Relaxed point defects in KBaPt4 (F-43m)

Each is one defect in a periodic cell, named by the atoms that it adds and removes. Nearby atoms may have rearranged, and its site needn't be the most stable one. Unless it was free, the lattice is the bulk crystal's, which may come from another functional.

One interstitial H atom (Ba2HK2Pt8), relaxed in r2SCAN with the lattice free:
13
Lattice="-3.9671 -0.0018 -3.9671 -0.0024 0.0018 7.9366 7.936 7.9438 7.936" pbc="T T T"
Ba -1.966 1.953 -1.958
Pt -3.016 0.911 0.961
Pt -0.929 2.999 0.988
Pt 1.006 4.958 1.014
Pt -1.006 0.962 2.971
Pt 2.97 4.98 2.977
K 3.969 7.928 3.977
H 1.35 2.598 5.327
Pt 4.953 6.927 6.936
Pt 0.978 3.001 7.015
K 3.928 4.002 7.905
Pt 2.959 6.927 8.93
Ba 5.942 5.95 9.919
